Relaxed structures from a DFT study of an O vacancy holding one H in amorphous Ga2O3

They can include metastable forms and reference structures, such as a clean host or a free molecule. Learned potentials proposed many of the starting structures, and made any amorphous part.

A periodic cell (Ga72HO107, charge +1), relaxed in r2SCAN:
180
Lattice="12.8654 0 0 0 12.8654 0 0 0 12.8654" pbc="T T T"
O 7.655 4.754 0.057
O 2.259 9.61 0.073
O 5.004 11.219 0.119
O 12.75 12.021 0.08
Ga 10.623 6.155 0.165
O 6.429 7.104 0.276
Ga 5.907 4.263 0.37
Ga 6.84 11.187 0.424
O 3.332 0.94 0.501
O 1.734 6.298 0.547
O 12.237 9.225 0.559
Ga 7.018 1.329 0.722
Ga 1.868 2.039 0.995
Ga 7.931 6.515 1.031
Ga 2.197 8.042 0.991
O 2.574 3.839 1.086
O 9.834 10.072 1.095
Ga 11.419 11.142 1.112
Ga 5.267 8.172 1.174
Ga 4.302 12.435 1.331
O 8.362 2.34 1.464
O 12.805 4.092 1.46
Ga 11.4 1.42 1.741
O 5.844 0.522 1.94
O 10.993 6.212 1.943
O 10.568 12.665 1.878
O 0.373 1.397 2.016
O 3.7 7.683 1.963
Ga 1.472 5.215 2.058
O 6.002 9.511 2.128
O 7.625 11.434 2.136
O 5.471 4.065 2.171
Ga 12.285 8.846 2.389
Ga 8.535 9.869 2.475
O 8.352 5.583 2.573
O 8.354 8.057 2.578
O 1.17 8.304 2.606
O 10.676 2.81 2.711
Ga 11.61 4.579 2.818
O 12.261 10.698 2.78
O 3.76 11.525 2.818
Ga 3.789 3.693 2.916
O 2.663 2.204 2.995
O 5.877 6.699 3.036
Ga 6.761 4.906 3.321
O 3.012 5.366 3.256
Ga 9.908 6.763 3.415
Ga 6.755 12.7 3.447
Ga 8.969 2.447 3.465
O 0.325 5.439 3.551
Ga 4.127 6.902 3.649
Ga 9.839 12.31 3.567
Ga 1.06 1.705 3.705
O 11.168 8.252 3.717
O 8.467 0.632 3.765
Ga 5.304 9.88 3.769
O 7.392 3.252 3.937
O 9.447 10.562 3.963
Ga 7.301 7.399 4.146
Ga 2.008 8.894 4.148
O 10.552 5.132 4.228
Ga 2.755 11.938 4.231
O 3.849 8.832 4.294
O 1.197 0.032 4.366
Ga 12.744 11.5 4.409
O 11.329 12.862 4.526
O 6.062 11.354 4.576
O 4.501 3.594 4.731
O 1.573 10.546 4.714
O 5.783 0.891 4.785
O 12.79 2.521 4.886
O 6.441 8.8 4.935
O 6.912 5.721 5.049
O 9.048 7.461 4.952
Ga 10.414 9.386 5.048
Ga 6.082 2.615 5.081
Ga 0.612 6.162 5.226
O 9.894 2.62 5.322
O 4.079 6.522 5.537
O 1.66 7.656 5.455
Ga 11.325 1.499 5.605
O 11.915 10.38 5.713
Ga 3.613 4.782 5.842
Ga 10.479 4.369 5.87
O 1.718 4.73 5.943
O 3.594 12.157 5.861
Ga 5.452 12.389 6.06
O 12.003 6.42 6.281
Ga 0.663 3.323 6.417
O 6.764 3.254 6.622
Ga 7.482 4.979 6.599
Ga 3.221 7.758 6.694
Ga 6.399 8.838 6.737
O 9.623 9.177 6.68
O 9.265 5.356 6.819
Ga 9.241 7.271 6.849
O 11.822 3.715 7.022
O 1.484 1.9 7.198
Ga 2.541 11.346 7.155
O 8.87 11.934 7.162
O 11.608 0.763 7.313
O 2.954 9.542 7.267
O 7.495 7.563 7.474
Ga 12.497 10.403 7.468
O 5.993 10.466 7.465
O 6.255 0.118 7.573
O 4.102 4.488 7.595
O 0.834 11.796 7.654
O 4.964 8.066 7.763
Ga 12.048 7.071 7.979
Ga 10.119 12.802 8.049
Ga 5.767 3.542 8.191
O 2.362 6.915 8.195
O 0.15 8.731 8.151
Ga 7.422 11.587 8.232
O 4.616 2.061 8.341
Ga 2.869 2.433 8.328
O 6.7 5.177 8.268
O 10.319 7.586 8.465
Ga 9.764 9.388 8.539
Ga 0.274 0.849 8.574
O 11.014 10.865 8.633
O 3.668 11.727 8.576
Ga 4.407 9.892 8.682
Ga 6.114 6.841 8.751
Ga 11.588 3.891 8.896
Ga 3.193 5.442 9.019
O 2.105 3.926 9.14
O 12.395 5.613 9.11
Ga 1.722 8.407 9.213
O 8.183 9.997 9.219
Ga 5.994 0.913 9.272
O 9.863 3.954 9.322
O 6.925 2.557 9.353
O 9.62 0.959 9.461
O 12.657 2.511 9.517
O 2.045 1.161 9.578
Ga 8.75 2.629 9.702
O 4.681 6.138 9.857
O 3.091 9.303 9.945
O 7.323 12.534 9.888
Ga 3.184 12.635 10.069
O 12.464 12.764 10.105
O 5.359 10.257 10.305
O 6.689 7.622 10.36
Ga 6.97 9.444 10.515
Ga 11.408 11.144 10.485
Ga 1.368 2.85 10.616
O 4.704 0.661 10.662
O 0.851 7.68 10.667
Ga 0.213 5.978 10.797
O 0.102 10.183 10.872
H 2.423 5.695 10.955
O 10.537 9.348 11.009
Ga 8.729 0.204 11.103
O 8.621 2.142 11.517
O 3.098 3.159 11.453
O 0.428 4.321 11.509
Ga 5.329 6.881 11.512
O 2.715 11.601 11.472
Ga 12.255 8.59 11.615
Ga 3.891 10.01 11.642
O 10.352 12.193 11.604
Ga 12.176 0.596 11.799
O 11.791 6.791 11.856
Ga 4.252 1.851 11.975
O 0.795 1.884 12.212
O 7.652 9.842 12.208
Ga 1.177 10.89 12.2
Ga 2.851 4.903 12.336
O 4.457 8.348 12.3
O 4.661 5.332 12.445
Ga 9.374 9.148 12.432
O 7.567 12.762 12.592
O 5.822 2.483 12.685
Ga 12.169 3.474 12.702
O 10.469 4.357 12.66
O 11.2 1.85 12.804
O 9.222 7.322 12.82
Ga 8.919 3.361 12.864

A periodic cell (Ga72HO107, charge +1), relaxed in HSE06:
180
Lattice="12.8654 0 0 0 12.8654 0 0 0 12.8654" pbc="T T T"
O 7.65 4.764 0.084
O 2.254 9.6 0.069
O 5.009 11.227 0.114
O 12.748 12.013 0.071
Ga 10.606 6.153 0.172
O 6.414 7.105 0.29
Ga 5.908 4.265 0.381
Ga 6.84 11.194 0.41
O 3.335 0.948 0.496
O 1.732 6.303 0.564
O 12.249 9.227 0.586
Ga 7.017 1.33 0.715
Ga 1.869 2.046 0.979
Ga 2.189 8.045 1.007
O 2.565 3.843 1.087
Ga 7.918 6.547 1.056
O 9.847 10.084 1.096
Ga 11.443 11.133 1.128
Ga 5.25 8.182 1.17
Ga 4.301 12.438 1.324
O 8.358 2.341 1.453
O 12.798 4.092 1.456
Ga 11.41 1.426 1.732
O 5.853 0.511 1.928
O 10.975 6.197 1.949
O 10.601 12.665 1.888
O 0.379 1.409 2.009
O 3.695 7.673 1.96
Ga 1.473 5.212 2.059
O 5.972 9.513 2.131
O 7.615 11.415 2.127
O 5.468 4.067 2.18
Ga 12.293 8.846 2.409
Ga 8.555 9.875 2.471
O 8.339 5.61 2.591
O 8.338 8.075 2.579
O 1.175 8.318 2.626
O 10.676 2.802 2.709
Ga 11.614 4.577 2.816
O 12.265 10.693 2.802
O 3.729 11.555 2.801
Ga 3.787 3.695 2.924
O 2.661 2.215 2.994
O 5.873 6.695 3.046
Ga 6.758 4.909 3.327
O 3.013 5.361 3.257
Ga 8.966 2.436 3.448
Ga 9.906 6.742 3.426
Ga 6.76 12.686 3.432
O 0.33 5.437 3.548
Ga 4.125 6.898 3.647
Ga 9.857 12.317 3.565
O 8.473 0.622 3.742
Ga 1.066 1.7 3.695
O 11.15 8.254 3.712
Ga 5.322 9.857 3.785
O 7.404 3.256 3.931
O 9.46 10.574 3.953
Ga 7.298 7.393 4.144
O 10.567 5.118 4.234
Ga 2.02 8.899 4.165
Ga 2.756 11.946 4.229
O 3.855 8.825 4.281
O 1.195 0.029 4.352
Ga 12.754 11.496 4.425
O 11.331 12.844 4.549
O 6.042 11.36 4.569
O 4.501 3.589 4.734
O 1.585 10.551 4.721
O 5.81 0.899 4.771
O 12.802 2.501 4.891
O 9.035 7.42 4.942
O 6.45 8.793 4.95
Ga 10.43 9.405 5.036
Ga 6.09 2.624 5.068
O 6.893 5.714 5.054
Ga 0.625 6.16 5.224
O 9.901 2.599 5.318
O 4.066 6.519 5.535
O 1.671 7.654 5.459
Ga 11.336 1.49 5.605
O 11.929 10.366 5.726
Ga 3.614 4.78 5.84
Ga 10.462 4.342 5.864
O 1.72 4.72 5.937
O 3.593 12.177 5.857
Ga 5.445 12.418 6.037
O 12.029 6.436 6.277
Ga 0.661 3.321 6.413
O 6.762 3.257 6.613
Ga 7.474 4.983 6.6
O 9.567 9.184 6.62
Ga 3.227 7.754 6.704
O 9.26 5.345 6.806
Ga 9.236 7.262 6.83
Ga 6.404 8.819 6.75
O 11.823 3.725 7.013
O 1.478 1.911 7.213
O 3.006 9.55 7.239
Ga 2.559 11.343 7.153
O 8.88 11.908 7.209
O 11.605 0.766 7.319
O 7.502 7.548 7.48
O 6.008 10.435 7.497
Ga 12.521 10.396 7.48
O 6.242 0.097 7.566
O 4.104 4.489 7.59
O 0.851 11.787 7.641
O 4.973 8.043 7.768
Ga 12.054 7.085 7.967
Ga 10.119 12.819 8.059
Ga 5.764 3.537 8.176
O 2.375 6.915 8.208
O 0.177 8.727 8.154
Ga 7.407 11.579 8.245
O 4.611 2.062 8.325
Ga 2.865 2.426 8.341
O 6.69 5.17 8.264
O 10.329 7.635 8.406
Ga 9.737 9.431 8.453
Ga 0.272 0.863 8.581
O 11.028 10.846 8.629
O 3.668 11.72 8.583
Ga 4.415 9.886 8.677
Ga 6.116 6.83 8.763
Ga 11.586 3.9 8.886
Ga 3.208 5.437 9.014
O 12.37 5.631 9.112
O 2.128 3.925 9.156
Ga 1.722 8.384 9.241
O 8.191 9.994 9.231
Ga 5.989 0.917 9.258
O 6.92 2.556 9.337
O 9.865 3.951 9.317
O 9.598 0.976 9.45
O 12.664 2.526 9.503
O 2.043 1.158 9.582
Ga 8.739 2.644 9.699
O 4.682 6.13 9.868
O 3.09 9.302 9.933
O 7.314 12.545 9.883
Ga 3.184 12.634 10.069
O 12.455 12.766 10.095
O 5.363 10.232 10.306
O 6.689 7.61 10.368
Ga 6.977 9.428 10.516
Ga 11.403 11.129 10.486
O 4.694 0.681 10.648
Ga 1.361 2.861 10.622
O 0.835 7.672 10.682
Ga 0.177 5.981 10.803
O 0.104 10.182 10.882
H 2.411 5.695 10.975
Ga 8.724 0.218 11.092
O 10.556 9.36 11.056
O 8.613 2.159 11.51
O 3.085 3.157 11.471
O 0.396 4.32 11.495
Ga 5.328 6.877 11.52
O 2.721 11.59 11.465
Ga 12.256 8.598 11.642
Ga 3.894 10.002 11.63
O 10.353 12.215 11.572
Ga 12.162 0.586 11.792
O 11.783 6.8 11.88
Ga 4.252 1.857 11.973
O 0.785 1.887 12.207
O 7.656 9.843 12.206
Ga 1.184 10.887 12.197
Ga 2.856 4.906 12.346
O 4.459 8.349 12.295
O 4.666 5.325 12.447
Ga 9.375 9.153 12.444
O 7.574 12.767 12.587
O 5.819 2.487 12.693
Ga 12.159 3.475 12.701
O 10.46 4.358 12.665
O 11.204 1.849 12.8
O 9.216 7.33 12.841
Ga 8.906 3.374 12.86

A periodic cell (Ga72HO107, net moment 1 μB), relaxed in r2SCAN:
180
Lattice="12.8654 0 0 0 12.8654 0 0 0 12.8654" pbc="T T T"
O 7.652 4.758 0.046
O 2.248 9.626 0.095
O 12.703 12.019 0.06
Ga 10.622 6.156 0.158
O 5.001 11.15 0.162
O 6.403 7.065 0.316
Ga 5.912 4.283 0.437
Ga 6.842 11.21 0.388
Ga 6.916 1.338 0.639
Ga 1.933 1.989 0.641
O 1.779 6.274 0.605
O 12.223 9.184 0.578
O 2.902 0.516 0.845
Ga 7.941 6.492 1.022
Ga 2.222 8.048 1.013
O 9.831 10.084 1.103
Ga 11.432 11.121 1.136
Ga 5.299 8.189 1.222
O 2.534 3.762 1.254
O 8.287 2.32 1.417
O 12.73 4.233 1.384
Ga 4.253 12.369 1.364
Ga 11.464 1.436 1.745
O 5.807 0.5 1.889
O 0.431 1.609 1.921
O 10.965 6.255 1.939
O 10.624 12.677 1.894
O 3.718 7.744 2.002
Ga 1.458 5.187 2.117
O 7.643 11.471 2.088
O 5.472 4.091 2.211
O 6.08 9.492 2.195
Ga 12.284 8.803 2.401
Ga 8.484 9.875 2.467
O 8.335 5.588 2.578
O 8.369 8.056 2.584
O 1.178 8.287 2.629
O 10.656 2.829 2.663
Ga 11.576 4.604 2.797
O 12.272 10.658 2.779
O 3.913 11.39 2.94
Ga 3.79 3.713 2.989
O 5.872 6.724 3.071
O 3.013 5.416 3.291
Ga 8.955 2.447 3.393
Ga 6.74 4.94 3.377
Ga 9.874 6.782 3.414
Ga 6.762 12.731 3.39
Ga 1.154 1.726 3.599
O 2.835 2.283 3.559
O 0.305 5.397 3.59
Ga 9.835 12.303 3.554
O 8.472 0.64 3.733
Ga 4.128 6.936 3.689
O 11.171 8.238 3.734
Ga 5.25 9.974 3.763
O 7.445 3.296 3.951
O 9.43 10.554 3.953
O 10.523 5.144 4.216
Ga 7.289 7.456 4.162
Ga 2.01 8.893 4.176
Ga 2.755 11.928 4.213
O 1.188 12.857 4.158
O 3.849 8.845 4.336
Ga 12.748 11.484 4.389
O 11.32 12.818 4.531
O 6.14 11.4 4.581
O 5.776 0.972 4.705
O 4.699 3.808 4.744
O 12.806 2.451 4.82
O 1.577 10.546 4.75
O 9.051 7.512 4.963
O 6.422 8.846 4.959
Ga 10.396 9.376 5.05
Ga 6.138 2.667 5.098
O 6.95 5.778 5.085
Ga 0.622 6.157 5.249
O 9.905 2.588 5.292
O 1.66 7.658 5.485
Ga 11.346 1.479 5.564
O 4.091 6.554 5.577
O 11.92 10.365 5.704
Ga 10.447 4.328 5.831
Ga 3.639 4.809 5.859
O 3.595 12.18 5.851
O 1.739 4.731 5.967
Ga 5.443 12.491 5.958
Ga 0.685 3.28 6.307
O 12.009 6.469 6.273
O 6.822 3.277 6.649
Ga 7.485 5.025 6.644
Ga 3.228 7.764 6.728
O 9.68 9.152 6.719
O 9.288 5.354 6.812
Ga 6.386 8.777 6.754
O 11.854 3.732 6.942
Ga 9.272 7.263 6.856
O 8.928 11.874 7.131
O 1.488 1.89 7.167
Ga 2.593 11.36 7.187
O 11.626 0.744 7.279
O 2.991 9.552 7.297
Ga 12.528 10.392 7.445
O 6.336 0.048 7.458
O 7.513 7.517 7.485
O 4.124 4.509 7.614
O 6.036 10.369 7.574
O 0.865 11.793 7.639
O 4.966 8.017 7.794
Ga 12.08 7.076 7.976
Ga 10.154 12.769 8.023
O 4.636 1.98 8.09
Ga 5.758 3.525 8.196
O 2.364 6.898 8.224
O 0.181 8.735 8.17
Ga 7.473 11.501 8.175
Ga 2.896 2.384 8.269
O 6.711 5.158 8.328
Ga 0.29 0.825 8.536
O 10.351 7.548 8.499
Ga 9.82 9.348 8.582
O 11.054 10.839 8.629
O 3.714 11.741 8.613
Ga 4.443 9.895 8.722
Ga 11.614 3.894 8.812
Ga 6.12 6.823 8.797
Ga 3.222 5.432 9.04
Ga 6.025 0.832 9.12
O 12.44 5.601 9.081
O 2.243 3.852 9.227
Ga 1.745 8.4 9.243
O 8.241 9.958 9.249
O 6.94 2.482 9.289
O 9.888 3.935 9.252
O 9.622 0.943 9.412
O 12.677 2.512 9.413
O 2.07 1.15 9.55
Ga 8.77 2.619 9.638
O 7.339 12.478 9.807
O 4.671 6.158 9.904
O 3.131 9.27 9.969
Ga 3.257 12.693 10.117
O 12.44 12.765 10.068
O 6.69 7.61 10.401
O 5.383 10.249 10.358
Ga 6.995 9.431 10.521
Ga 11.445 11.126 10.475
O 4.78 0.781 10.559
Ga 1.323 2.821 10.576
O 0.876 7.66 10.691
Ga 0.207 5.962 10.79
O 0.144 10.188 10.903
Ga 8.702 0.202 11.039
H 2.409 5.607 11.02
O 10.572 9.351 11.018
Ga 4.661 2.563 11.148
O 2.756 11.585 11.441
O 8.612 2.147 11.453
O 0.369 4.289 11.466
Ga 5.307 6.871 11.556
Ga 12.298 8.591 11.639
O 10.341 12.211 11.552
Ga 3.91 10.001 11.671
Ga 12.04 0.573 11.766
O 2.915 2.986 11.758
O 11.791 6.79 11.845
O 0.652 1.837 12.085
O 7.672 9.841 12.214
Ga 1.213 10.959 12.223
Ga 2.809 4.872 12.45
O 4.446 8.335 12.35
Ga 9.398 9.152 12.44
O 4.629 5.285 12.463
O 7.522 12.78 12.515
O 10.421 4.369 12.621
O 5.759 2.542 12.665
Ga 12.111 3.473 12.685
O 11.126 1.857 12.818
Ga 8.895 3.337 12.836
O 9.215 7.324 12.805

A periodic cell (Ga72HO107, net moment 1 μB), relaxed in HSE06:
180
Lattice="12.8654 0 0 0 12.8654 0 0 0 12.8654" pbc="T T T"
O 12.706 12.006 0.047
O 7.643 4.772 0.072
O 2.242 9.612 0.093
Ga 10.602 6.155 0.164
O 5.004 11.158 0.155
O 6.389 7.071 0.321
Ga 5.909 4.285 0.447
Ga 6.841 11.213 0.383
Ga 6.914 1.338 0.64
Ga 1.937 1.994 0.631
O 1.772 6.275 0.62
O 12.237 9.184 0.599
O 2.933 0.544 0.836
Ga 7.924 6.526 1.044
Ga 2.207 8.047 1.028
O 9.847 10.096 1.102
Ga 11.454 11.118 1.145
Ga 5.275 8.199 1.207
O 2.53 3.767 1.255
O 8.282 2.326 1.41
O 12.725 4.223 1.383
Ga 4.255 12.369 1.363
Ga 11.477 1.446 1.735
O 5.82 0.486 1.887
O 0.439 1.612 1.919
O 10.949 6.241 1.943
O 10.66 12.681 1.904
O 3.71 7.722 1.99
Ga 1.459 5.181 2.118
O 7.634 11.449 2.084
O 5.47 4.09 2.219
O 6.046 9.492 2.184
Ga 12.288 8.805 2.416
Ga 8.515 9.883 2.464
O 8.322 5.613 2.592
O 8.352 8.075 2.581
O 1.177 8.296 2.647
O 10.657 2.822 2.663
Ga 11.579 4.602 2.795
O 12.273 10.655 2.795
O 3.908 11.401 2.94
Ga 3.789 3.714 2.994
O 5.869 6.717 3.076
O 3.014 5.411 3.295
Ga 8.952 2.439 3.375
Ga 6.738 4.942 3.382
Ga 9.866 6.761 3.419
Ga 6.77 12.717 3.385
Ga 1.162 1.717 3.595
O 2.834 2.286 3.551
O 0.31 5.393 3.586
Ga 9.859 12.314 3.552
O 8.482 0.632 3.709
Ga 4.127 6.932 3.683
O 11.15 8.243 3.726
Ga 5.248 9.967 3.758
O 7.454 3.299 3.947
O 9.45 10.57 3.942
O 1.194 12.849 4.146
O 10.535 5.132 4.218
Ga 7.279 7.454 4.157
Ga 2.015 8.893 4.192
Ga 2.76 11.926 4.218
O 3.848 8.837 4.31
Ga 12.759 11.48 4.399
O 6.127 11.4 4.575
O 11.328 12.803 4.555
O 5.808 0.97 4.706
O 12.822 2.431 4.83
O 4.693 3.795 4.75
O 1.585 10.546 4.754
O 9.031 7.472 4.947
O 6.415 8.84 4.962
Ga 10.417 9.398 5.034
Ga 6.144 2.671 5.089
O 6.929 5.771 5.088
Ga 0.636 6.149 5.246
O 9.916 2.574 5.29
O 1.668 7.653 5.491
Ga 11.357 1.474 5.567
O 4.077 6.555 5.574
O 11.938 10.352 5.716
Ga 10.441 4.313 5.827
Ga 3.643 4.81 5.859
O 3.598 12.19 5.852
Ga 5.445 12.498 5.949
O 1.743 4.72 5.96
Ga 0.688 3.276 6.31
O 12.031 6.473 6.267
O 6.819 3.278 6.642
Ga 7.48 5.022 6.639
Ga 3.23 7.759 6.74
O 9.615 9.166 6.651
O 9.282 5.347 6.798
Ga 9.258 7.259 6.83
Ga 6.385 8.771 6.755
O 11.857 3.737 6.935
O 1.49 1.899 7.183
Ga 2.609 11.358 7.188
O 8.936 11.858 7.185
O 11.626 0.748 7.287
O 3.034 9.558 7.271
O 6.319 0.033 7.466
O 7.514 7.516 7.486
Ga 12.552 10.386 7.459
O 4.122 4.506 7.612
O 6.047 10.353 7.59
O 0.88 11.786 7.63
O 4.974 8.005 7.798
Ga 12.08 7.088 7.96
Ga 10.156 12.79 8.037
O 4.635 1.987 8.095
Ga 5.758 3.525 8.188
O 2.377 6.896 8.239
O 0.205 8.727 8.171
Ga 7.458 11.504 8.197
Ga 2.897 2.382 8.285
O 6.702 5.159 8.316
O 10.354 7.603 8.433
Ga 0.293 0.834 8.543
Ga 9.787 9.396 8.486
O 11.068 10.819 8.625
O 3.712 11.732 8.621
Ga 4.445 9.888 8.716
Ga 11.614 3.898 8.803
Ga 6.124 6.82 8.801
Ga 3.237 5.426 9.04
Ga 6.024 0.845 9.118
O 12.41 5.618 9.079
O 2.259 3.852 9.243
O 9.893 3.931 9.248
O 6.942 2.49 9.278
Ga 1.742 8.375 9.271
O 8.245 9.962 9.258
O 9.607 0.96 9.412
O 12.686 2.523 9.403
O 2.07 1.147 9.555
Ga 8.763 2.631 9.642
O 7.335 12.496 9.813
O 4.676 6.151 9.91
O 3.123 9.274 9.956
Ga 3.256 12.689 10.118
O 12.431 12.762 10.058
O 6.693 7.602 10.404
O 5.385 10.225 10.352
O 4.771 0.789 10.549
Ga 7.001 9.418 10.522
Ga 11.437 11.111 10.477
Ga 1.318 2.832 10.582
O 0.859 7.648 10.706
Ga 0.164 5.963 10.791
O 0.142 10.182 10.904
Ga 8.701 0.215 11.041
H 2.399 5.601 11.037
O 10.588 9.364 11.065
Ga 4.648 2.558 11.163
O 2.758 11.574 11.438
O 8.608 2.162 11.454
O 0.338 4.288 11.452
O 10.344 12.225 11.53
Ga 5.308 6.868 11.557
Ga 12.292 8.594 11.66
Ga 3.913 9.998 11.659
Ga 12.047 0.567 11.759
O 2.906 2.992 11.77
O 11.774 6.796 11.859
O 0.654 1.835 12.079
O 7.676 9.846 12.211
Ga 1.216 10.944 12.214
O 4.446 8.336 12.336
Ga 2.813 4.879 12.463
O 4.631 5.284 12.467
Ga 9.397 9.158 12.451
O 7.53 12.784 12.521
O 10.409 4.37 12.63
O 5.766 2.548 12.667
Ga 12.099 3.479 12.683
O 11.142 1.855 12.812
Ga 8.874 3.354 12.835
O 9.207 7.334 12.826

A periodic cell (Ga72HO107, charge -1), relaxed in r2SCAN:
180
Lattice="12.8654 0 0 0 12.8654 0 0 0 12.8654" pbc="T T T"
O 7.64 4.783 0.036
Ga 10.634 6.25 0.149
O 5.08 11.28 0.059
O 12.767 12.046 0.136
O 6.364 7.116 0.277
O 2.517 9.998 0.299
Ga 5.919 4.233 0.37
Ga 6.902 11.186 0.387
O 3.34 0.853 0.503
O 1.879 6.02 0.527
O 11.874 9.225 0.674
Ga 7.03 1.32 0.758
Ga 1.825 1.931 0.797
Ga 2.045 8.092 0.847
Ga 7.895 6.58 1.026
O 9.64 10.254 0.997
Ga 5.135 8.18 1.121
Ga 11.38 11.124 1.103
O 2.608 3.593 1.233
Ga 4.328 12.367 1.343
O 12.767 4.092 1.408
O 8.356 2.382 1.453
Ga 11.467 1.437 1.733
O 10.956 6.238 1.938
O 3.564 7.658 1.886
O 10.603 12.699 1.889
O 5.829 0.547 1.964
O 0.456 1.44 1.997
Ga 1.517 5.082 2.059
O 5.921 9.48 2.083
O 5.478 4.017 2.16
O 7.535 11.426 2.16
Ga 12.234 8.864 2.454
Ga 8.502 9.891 2.46
O 8.302 5.618 2.562
O 8.323 8.078 2.564
O 1.107 8.319 2.633
O 10.693 2.819 2.686
Ga 11.594 4.603 2.781
O 12.218 10.722 2.82
Ga 3.812 3.577 2.949
O 3.816 11.486 2.858
O 5.826 6.671 3.024
Ga 6.724 4.889 3.324
O 3.033 5.279 3.271
O 2.872 2.052 3.379
Ga 9.865 6.787 3.425
Ga 8.997 2.457 3.47
O 0.333 5.374 3.531
Ga 6.741 12.704 3.472
Ga 4.061 6.885 3.574
Ga 9.859 12.323 3.569
O 8.476 0.639 3.732
Ga 1.148 1.714 3.7
Ga 5.242 9.901 3.716
O 11.122 8.25 3.776
O 7.415 3.25 3.943
O 9.427 10.573 3.955
Ga 7.246 7.397 4.128
Ga 1.974 8.91 4.132
O 10.517 5.146 4.192
O 3.812 8.808 4.245
Ga 2.763 11.98 4.217
O 1.173 0.011 4.312
Ga 12.735 11.507 4.425
O 11.316 0.007 4.559
O 6.059 11.33 4.56
O 4.643 3.661 4.747
O 12.801 2.503 4.83
O 1.599 10.563 4.774
O 5.847 0.856 4.865
O 6.384 8.798 4.901
O 6.92 5.719 5.039
O 8.994 7.52 4.963
Ga 6.14 2.586 5.117
Ga 10.358 9.397 5.09
Ga 0.625 6.133 5.196
O 9.915 2.655 5.304
O 1.635 7.643 5.433
O 4.083 6.527 5.503
Ga 11.335 1.524 5.622
O 11.9 10.379 5.699
Ga 3.652 4.783 5.832
O 3.607 12.157 5.841
Ga 10.521 4.423 5.854
O 1.746 4.723 5.916
Ga 5.478 12.285 6.114
Ga 0.706 3.292 6.343
O 11.998 6.332 6.257
Ga 7.506 4.986 6.587
Ga 3.212 7.733 6.644
O 6.832 3.245 6.65
Ga 6.377 8.879 6.702
O 9.282 5.392 6.795
O 9.734 9.162 6.791
Ga 9.217 7.317 6.872
O 11.846 3.637 6.955
O 1.557 1.885 7.095
Ga 2.51 11.296 7.061
O 8.89 11.985 7.139
O 2.904 9.496 7.24
O 11.637 0.729 7.309
O 5.959 10.546 7.33
O 7.451 7.572 7.425
Ga 12.448 10.363 7.455
O 6.284 0.13 7.604
O 4.087 4.459 7.601
O 0.822 11.752 7.624
O 4.961 8.122 7.766
Ga 11.99 7.034 7.952
O 2.395 6.87 8.132
O 0.109 8.685 8.126
Ga 10.192 12.71 8.085
Ga 2.902 2.45 8.238
Ga 5.79 3.548 8.191
O 6.701 5.195 8.247
Ga 7.456 11.591 8.21
O 4.649 2.069 8.359
O 10.277 7.496 8.519
O 3.663 11.701 8.473
Ga 0.305 0.736 8.557
O 11.037 10.87 8.65
Ga 6.112 6.867 8.728
Ga 4.337 9.871 8.674
Ga 11.599 3.782 8.821
Ga 9.783 9.315 8.798
O 12.328 5.528 9.024
O 2.099 3.874 9.124
Ga 3.166 5.429 9.076
Ga 1.724 8.35 9.143
O 8.049 9.935 9.072
O 9.873 3.895 9.226
Ga 6.05 0.914 9.287
O 6.957 2.562 9.367
O 9.687 0.917 9.479
O 2.067 1.151 9.475
O 12.654 2.407 9.453
Ga 8.784 2.579 9.68
O 4.701 6.147 9.823
O 3.018 9.322 9.927
O 7.386 12.524 9.907
Ga 3.224 12.652 9.945
O 12.549 12.626 10.113
O 6.688 7.633 10.345
O 5.314 10.275 10.262
O 0.988 7.455 10.537
Ga 6.929 9.466 10.48
O 4.729 0.65 10.629
Ga 1.351 2.791 10.553
Ga 11.487 10.979 10.555
Ga 0.074 5.918 10.707
O 10.248 9.488 10.74
H 2.535 5.539 10.86
Ga 8.8 0.195 11.122
O 0.121 10.012 11.14
O 2.714 11.665 11.335
O 0.345 4.25 11.405
O 8.685 2.152 11.506
O 3.046 3.068 11.529
Ga 5.32 6.875 11.489
O 10.451 12.202 11.624
Ga 3.881 10.085 11.669
Ga 12.131 0.53 11.767
O 11.867 6.855 11.881
Ga 4.269 1.78 11.988
O 0.805 1.756 12.088
Ga 0.204 8.347 12.167
O 4.401 8.349 12.226
O 7.627 9.84 12.153
Ga 2.884 4.836 12.337
Ga 1.265 11.002 12.252
O 4.695 5.263 12.383
Ga 9.416 9.192 12.361
O 10.428 4.436 12.619
O 7.651 12.779 12.623
O 5.839 2.446 12.671
Ga 12.088 3.531 12.661
O 11.236 1.869 12.795
Ga 8.9 3.4 12.847
O 9.201 7.372 12.795
